Relaxed structures: In0.625Ga0.375As/In0.8125Al0.125Ga0.0625As on InP(001)

Each layer is strained to the substrate's lattice, and an alloy is one quasirandom cell.

Bulk In0.8125Al0.125Ga0.0625As, strained in its (001) plane (2 Al, 16 As, 1 Ga and 13 In atoms), relaxed in r2SCAN+rVV10:
32
Lattice="8.3226 0 0 0 8.3226 0 0 0 12.259" pbc="T T T"
Al 4.201 4.198 0.765
In 8.287 4.197 0.77
In 4.199 8.289 0.762
In 8.28 8.283 0.766
As 2.182 4.178 2.177
As 6.142 4.264 2.296
As 2.078 8.317 2.271
As 6.239 8.223 2.39
In 2.096 2.108 3.801
In 6.227 2.103 3.803
In 2.094 6.222 3.803
Al 6.225 6.222 3.802
As 8.219 6.229 5.245
As 4.263 6.24 5.269
As 4.171 2.081 5.389
As 8.314 2.089 5.364
In 4.199 4.201 6.896
In 8.284 4.199 6.893
In 4.197 8.281 6.899
In 8.283 8.281 6.896
As 2.081 4.17 8.403
As 2.088 8.314 8.428
As 6.241 4.259 8.521
As 6.229 8.221 8.544
In 2.107 2.096 9.99
In 6.221 2.093 9.99
In 2.104 6.227 9.987
Ga 6.224 6.224 9.99
As 8.226 6.239 11.405
As 8.316 2.078 11.52
As 4.261 6.144 11.496
As 4.176 2.181 11.612

A superlattice of the two layers (4 Al, 48 As, 8 Ga and 36 In atoms), relaxed in r2SCAN:
96
Lattice="8.3226 0 0 0 8.3226 0 0 0 36.2874" pbc="T T T"
Ga 4.168 4.176 0.686
In 8.32 4.18 0.712
In 4.165 8.3 0.717
In 8.318 8.298 0.664
As 6.129 4.161 2.144
As 2.196 4.187 2.151
As 6.257 -0.001 2.255
As 2.065 8.304 2.261
In 2.121 2.119 3.766
In 6.204 2.118 3.756
In 2.121 6.208 3.81
In 6.203 6.204 3.758
As 8.308 2.191 5.284
As 8.298 6.134 5.299
As 4.179 2.077 5.398
As 4.19 6.246 5.413
In 8.277 0.005 6.74
Ga 4.19 4.159 6.744
Ga 8.278 4.159 6.732
Ga 4.2 0.004 6.762
As 2.07 4.161 8.006
As 2.181 0 8.113
As 6.235 4.159 8.177
As 6.135 0.001 8.285
In 2.111 2.117 9.61
Ga 6.205 2.114 9.611
In 2.11 6.205 9.61
Ga 6.204 6.207 9.612
As 8.221 2.068 11.003
As 8.222 6.253 11.008
As 4.258 2.189 11.109
As 4.257 6.135 11.114
In 4.199 0.004 12.562
In 8.278 0.003 12.603
Ga 4.214 4.159 12.57
In 8.294 4.158 12.556
As 2.189 4.148 13.973
As 2.099 0.013 14.107
As 6.153 4.16 14.055
As 6.216 0.002 14.191
In 2.132 6.198 15.605
In 2.134 2.126 15.653
In 6.2 2.126 15.682
In 6.197 6.197 15.676
As 0.022 6.213 17.134
As 0.004 2.106 17.171
As 4.169 2.19 17.316
As 4.142 6.134 17.28
In 8.314 4.176 18.747
In 4.173 8.308 18.74
In 8.311 8.304 18.686
Al 4.171 4.179 18.756
As 2.064 0.017 20.25
As 2.179 4.152 20.182
As 6.146 4.263 20.239
As 6.258 8.222 20.307
In 6.234 2.096 21.736
Al 6.232 6.228 21.734
In 2.094 2.102 21.803
In 2.091 6.229 21.756
As 4.271 6.245 23.203
As 8.215 6.229 23.187
As 4.193 2.079 23.344
As 8.297 2.087 23.325
In 4.207 4.207 24.836
In 8.281 4.204 24.836
In 4.203 8.276 24.842
In 8.278 8.275 24.839
As 2.082 4.172 26.336
As 2.088 8.315 26.357
As 6.245 4.264 26.462
As 6.231 8.22 26.482
In 2.104 2.094 27.919
In 6.229 2.091 27.918
In 2.1 6.232 27.916
Ga 6.23 6.23 27.923
As 8.226 6.252 29.336
As 4.264 6.147 29.406
As 8.316 2.064 29.456
As 4.179 2.177 29.527
Al 4.205 4.2 30.917
In 8.28 4.198 30.937
In 4.203 8.285 30.929
In 8.271 8.278 30.982
As 2.188 4.197 32.306
As 2.099 8.305 32.449
As 6.133 4.266 32.452
As 6.21 8.22 32.595
In 2.128 2.133 33.914
In 6.202 2.124 33.976
In 2.122 6.203 33.971
Al 6.2 6.199 33.982
As 0.023 2.101 35.444
As 8.227 6.214 35.365
As 4.255 6.144 35.498
As 4.144 2.172 35.574
